Relaxed point defects in Pb3K2O4 (P1)

Each is one defect in a periodic cell, named by the atoms that it adds and removes. Nearby atoms may have rearranged, and its site needn't be the most stable one. Unless it was free, the lattice is the bulk crystal's, which may come from another functional.

One Pb vacancy (K18O36Pb26), relaxed in r2SCAN:
80
Lattice="0.0411 -8.4845 -8.467 -8.432 -16.9931 -8.4022 -8.3409 16.8856 0.1235" pbc="T T T"
Pb -16.077 -7.6 -15.683
O -8.539 -18.603 -15.09
O -14.357 -8.615 -14.849
Pb -10.537 -14.896 -14.691
O -10.695 -12.742 -14.691
K -8.619 -12.559 -12.853
K -8.311 -17.273 -12.767
O -10.495 -10.347 -12.637
O -14.744 -2.574 -12.613
K -12.881 -8.706 -12.481
K -12.403 -12.581 -12.399
K -12.376 -4.125 -12.424
K -12.791 -0.371 -12.34
O -4.275 -14.893 -10.771
O -12.545 -6.444 -10.81
O -6.589 -17.044 -10.7
Pb -6.474 -14.894 -10.668
O -10.264 -12.837 -10.674
O -10.265 -4.367 -10.689
O -6.426 -8.492 -10.622
Pb -10.219 -14.982 -10.486
Pb -10.427 -10.674 -10.456
Pb -6.387 -10.68 -10.496
Pb -10.385 -6.515 -10.533
Pb -6.135 -6.349 -10.507
Pb -10.434 1.897 -10.505
Pb -14.705 -6.375 -10.446
Pb -14.763 -2.313 -10.403
Pb -10.388 -2.221 -10.433
O -4.216 -10.75 -10.255
O -12.571 -2.255 -10.224
K -4.33 -8.459 -8.66
K -3.9 -4.423 -8.682
K -12.779 -8.442 -8.61
K -12.3 -4.516 -8.614
K -12.812 0.086 -8.56
O -6.473 -14.827 -8.487
K -12.442 3.871 -8.548
O -10.489 -6.909 -8.336
O -1.302 -6.924 -8.308
O -6.059 -6.264 -8.34
O -10.432 1.52 -8.285
O -5.983 2.226 -8.34
Pb -8.211 -8.182 -7.999
Pb -8.226 0.346 -8.002
O -8.45 7.293 -6.707
O -8.531 -1.552 -6.596
O -6.057 -8.56 -6.451
Pb -6.458 -10.735 -6.422
Pb -6.392 -2.169 -6.388
Pb -2.259 -2.09 -6.387
Pb -6.478 6.279 -6.441
Pb -2.2 -6.412 -6.313
O -2.409 -4.27 -6.314
Pb -10.675 -2.074 -6.329
O -5.913 -0.038 -6.336
O -10.542 4.32 -6.313
Pb -10.572 6.507 -6.345
O -8.376 -6.734 -6.177
Pb -6.174 -6.376 -6.21
O -8.31 1.778 -6.164
Pb -6.104 2.138 -6.214
Pb -10.498 2.164 -6.201
O -8.448 10.394 -5.595
K -0.216 -4.148 -4.458
K -8.254 -0.216 -4.254
K -8.598 4.354 -4.293
O -6.421 6.051 -4.258
O -6.426 -2.455 -4.231
O -2.127 -1.876 -4.228
O -10.438 6.613 -4.171
K -8.232 8.238 -4.089
K -4.098 -4.091 -4.002
K -4.363 -0.281 -3.947
O -10.312 12.501 -2.201
O -3.973 1.939 -2.105
O -6.426 8.445 -2.105
Pb -2.055 -2.248 -2.035
Pb -6.356 6.269 -2.04
O -4.18 6.219 -1.843
